Relaxed crystal structures

YAl3S6 (R-3m), relaxed in r2SCAN+rVV10:
{"group": "R-3m", "cell": {"a": 3.704, "c": 51.306}, "sites": [["Y", "3a", 0, 0, 0], ["Al", "3b", 0, 0, 0.5], ["Al", "6c", 0, 0, 0.4088], ["S", "6c", 0, 0, 0.1429], ["S", "6c", 0, 0, 0.242], ["S", "6c", 0, 0, 0.365]]}

YAl3S6 (P4/ncc), relaxed in r2SCAN+rVV10:
{"group": "P4/ncc", "origin": 2, "cell": {"a": 7.119, "c": 17.627}, "sites": [["Y", "4c", 0.25, 0.25, 0.1582], ["Al", "4b", 0.75, 0.25, 0], ["Al", "8e", 0.75, 0.25, 0.166], ["S", "8f", 0.9208, 0.0792, 0.25], ["S", "16g", 0.9354, 0.4027, 0.0848]]}

YAl3S6 (C2/c), relaxed in r2SCAN+rVV10:
{"group": "C2/c", "cell": {"a": 12.389, "b": 10.409, "c": 6.511, "beta": 106.16}, "sites": [["Y", "4e", 0, 0.3225, 0.25], ["Al", "4e", 0, 0.9096, 0.25], ["Al", "8f", 0.2879, 0.101, 0.2331], ["S", "8f", 0.0998, 0.0969, 0.1252], ["S", "8f", 0.3673, 0.2825, 0.3715], ["S", "8f", 0.3712, 0.0442, 0.9848]]}

YAl3S6 (P-31m), relaxed in r2SCAN+rVV10:
{"group": "P-31m", "cell": {"a": 6.432, "c": 12.46}, "sites": [["Y", "2c", "1/3", "2/3", 0], ["Al", "6k", 0.3356, 0, 0.2953], ["S", "6k", 0.3159, 0, 0.1227], ["S", "6k", 0.6674, 0, 0.3703]]}

YAl3S6 (I41/amd), relaxed in r2SCAN+rVV10:
{"group": "I4_1/amd", "origin": 2, "cell": {"a": 7.3, "c": 30.514}, "sites": [["Y", "8c", 0, 0, 0], ["Al", "8e", 0, 0.25, 0.2025], ["Al", "16h", 0, 0.9768, 0.336], ["S", "16h", 0, 0.0174, 0.2517], ["S", "16h", 0, 0.0246, 0.0865], ["S", "16h", 0, 0.0244, 0.4138]]}

YAl3S6 (P2), relaxed in r2SCAN+rVV10:
{"group": "P2", "cell": {"a": 11.822, "b": 14.626, "c": 11.786, "beta": 120.13}, "sites": [["Y", "1c", 0.5, 0.1774, 0], ["Y", "1b", 0, 0.1667, 0.5], ["Y", "1a", 0, 0.5013, 0], ["Y", "1b", 0, 0.5087, 0.5], ["Y", "1d", 0.5, 0.495, 0.5], ["Y", "1a", 0, 0.8461, 0], ["Y", "1c", 0.5, 0.8329, 0], ["Y", "1d", 0.5, 0.8486, 0.5], ["Al", "2e", 0.3611, 0.0085, 0.1376], ["Al", "2e", 0.1344, 0.015, 0.8615], ["Al", "2e", 0.2704, -0.0032, 0.6379], ["Al", "2e", 0.231, 0.0056, 0.3687], ["Al", "2e", 0.8584, 0.3367, 0.2204], ["Al", "2e", 0.1327, 0.3337, 0.266], ["Al", "2e", 0.3609, 0.3325, 0.6312], ["Al", "2e", 0.6312, 0.3432, 0.8642], ["Al", "2e", 0.779, 0.6727, 0.6391], ["Al", "2e", 0.7252, 0.6757, 0.8636], ["Al", "2e", 0.3653, 0.6642, 0.7272], ["Al", "2e", 0.1365, 0.674, 0.766], ["S", "2e", 0.0652, -0.0024, 0.16], ["S", "2e", 0.5612, -0.0033, 0.1535], ["S", "2e", 0.092, 0.0068, 0.6568], ["S", "2e", 0.5909, 0.0071, 0.6553], ["S", "2e", 0.2637, 0.124, -0.0019], ["S", "2e", 0.2429, 0.893, -0.0021], ["S", "2e", 0.2382, 0.1165, 0.5058], ["S", "2e", 0.2722, 0.886, 0.5071], ["S", "2e", 0.8421, 0.3449, 0.9122], ["S", "2e", 0.8472, 0.3378, 0.4094], ["S", "2e", 0.3379, 0.3415, 0.4306], ["S", "2e", 0.3482, 0.3438, 0.935], ["S", "2e", -0.0036, 0.4529, 0.243], ["S", "2e", -0.0019, 0.2219, 0.26], ["S", "2e", 0.493, 0.4532, 0.7292], ["S", "2e", 0.4945, 0.2235, 0.7633], ["S", "2e", 0.0907, 0.6722, 0.9338], ["S", "2e", 0.5914, 0.6665, 0.44], ["S", "2e", 0.5649, 0.6755, 0.9066], ["S", "2e", 0.0654, 0.6722, 0.4115], ["S", "2e", 0.7536, 0.789, 0.7509], ["S", "2e", 0.754, 0.5585, 0.755], ["S", "2e", 0.2679, 0.7843, 0.7635], ["S", "2e", 0.2351, 0.5544, 0.7313]]}

YAl3S6 (Cc), no spin, relaxed in r2SCAN+rVV10:
{"group": "Ia", "cell": {"a": 6.159, "b": 22.118, "c": 6.606, "beta": 90.69}, "sites": [["Y", "4a", 0.25, 0.151, 0], ["Al", "4a", 0.6892, 0.0378, 0.0943], ["Al", "4a", 0.8887, 0.2115, 0.6429], ["Al", "4a", 0.6186, 0.114, 0.6071], ["S", "4a", 0.0411, 0.0509, 0.19], ["S", "4a", -0.0371, 0.9488, 0.8177], ["S", "4a", 0.0743, 0.2305, 0.3548], ["S", "4a", 0.9792, 0.1148, 0.6875], ["S", "4a", 0.5304, 0.2098, 0.6972], ["S", "4a", 0.561, 0.118, 0.2719]]}

YAl3S6 (Cc), relaxed in r2SCAN+rVV10:
{"group": "Ia", "cell": {"a": 6.16, "b": 22.118, "c": 6.605, "beta": 90.69}, "sites": [["Y", "4a", 0.25, 0.1509, 0], ["Al", "4a", 0.6893, 0.0378, 0.0945], ["Al", "4a", 0.889, 0.2115, 0.6429], ["Al", "4a", 0.6189, 0.114, 0.6071], ["S", "4a", 0.0412, 0.0509, 0.19], ["S", "4a", 0.9632, 0.9488, 0.8175], ["S", "4a", 0.0747, 0.2305, 0.3549], ["S", "4a", 0.9795, 0.1148, 0.6873], ["S", "4a", 0.5308, 0.2099, 0.6975], ["S", "4a", 0.561, 0.118, 0.2718]]}

YAl3S6 (I41/acd), relaxed in r2SCAN+rVV10:
{"group": "I4_1/acd", "origin": 2, "cell": {"a": 14.914, "c": 14.357}, "sites": [["Y", "16e", 0.1202, 0, 0.25], ["Al", "8b", 0, 0.25, 0.125], ["Al", "16c", 0, 0, 0], ["Al", "8a", 0, 0.25, 0.375], ["Al", "16e", 0.3712, 0, 0.25], ["S", "32g", 0.9678, 0.0551, 0.1486], ["S", "32g", 0.1479, 0.9721, 0.0588], ["S", "32g", 0.0546, 0.1571, 0.986]]}

YAl3S6 (Pbca), relaxed in r2SCAN+rVV10:
{"group": "Pbca", "cell": {"a": 23.784, "b": 10.427, "c": 6.502}, "sites": [["Y", "8c", 0.3748, 0.4277, 0.3862], ["Al", "8c", 0.3754, 0.6618, 0.8818], ["Al", "8c", 0.2686, 0.35, -0.0027], ["Al", "8c", 0.4805, 0.351, 0.7895], ["S", "8c", 0.1752, 0.3464, 0.0534], ["S", "8c", 0.3094, 0.5331, 0.0729], ["S", "8c", 0.3122, 0.2899, 0.7089], ["S", "8c", 0.5746, 0.3469, 0.7959], ["S", "8c", 0.4412, 0.5329, 0.692], ["S", "8c", 0.4389, 0.2058, 0.5823]]}

YAl3S6 (Pa-3), relaxed in r2SCAN+rVV10:
{"group": "Pa-3", "cell": {"a": 12.167}, "sites": [["Y", "8c", 0.3802, 0.3802, 0.3802], ["Al", "24d", 0.1451, 0.2111, 0.381], ["S", "24d", 0.3879, 0.3231, 0.1582], ["S", "24d", 0.0811, 0.2852, 0.0565]]}

YAl3S6 (C2/c), relaxed in r2SCAN:
{"group": "C2/c", "cell": {"a": 12.43, "b": 10.463, "c": 6.531, "beta": 106.18}, "sites": [["Y", "4e", 0, 0.322, 0.25], ["Al", "4e", 0, 0.9089, 0.25], ["Al", "8f", 0.288, 0.1008, 0.2309], ["S", "8f", 0.1, 0.0964, 0.1251], ["S", "8f", 0.3686, 0.2808, 0.3706], ["S", "8f", 0.3705, 0.0438, 0.9824]]}

YAl3S6 (P21/c), relaxed in r2SCAN+rVV10:
{"group": "P2_1/c", "cell": {"a": 10.543, "b": 12.74, "c": 12.982, "beta": 122.63}, "sites": [["Y", "4e", 0.0616, 0.1642, 0.2385], ["Y", "4e", 0.4214, 0.1684, 0.2372], ["Al", "4e", 0.0286, 0.0992, 0.9157], ["Al", "4e", 0.0532, 0.6139, 0.9509], ["Al", "4e", 0.2905, 0.1056, 0.558], ["Al", "4e", 0.3076, 0.5965, 0.5809], ["Al", "4e", 0.3601, 0.096, 0.9132], ["Al", "4e", 0.3734, 0.6183, 0.9372], ["S", "4e", 0.0282, 0.0699, 0.4137], ["S", "4e", 0.0991, 0.7087, 0.5208], ["S", "4e", 0.1128, 0.6598, 0.7965], ["S", "4e", 0.1644, 0.0329, 0.1207], ["S", "4e", 0.1688, 0.525, 0.3784], ["S", "4e", 0.2176, 0.1646, 0.7031], ["S", "4e", 0.2297, 0.2173, 0.9675], ["S", "4e", 0.3138, 0.5751, 0.0891], ["S", "4e", 0.3552, 0.0706, 0.4051], ["S", "4e", 0.4467, 0.7167, 0.5437], ["S", "4e", 0.4512, 0.6561, 0.7993], ["S", "4e", 0.4958, 0.03, 0.1187]]}

YAl3S6 (Ibam), relaxed in r2SCAN:
{"group": "Ibam", "cell": {"a": 6.233, "b": 13.578, "c": 11.647}, "sites": [["Y", "4c", 0, 0, 0], ["Al", "4b", 0.5, 0, 0.25], ["Al", "8j", 0.0849, 0.3265, 0], ["S", "8j", 0.2262, 0.1727, 0], ["S", "16k", 0.2327, 0.4044, 0.1521]]}
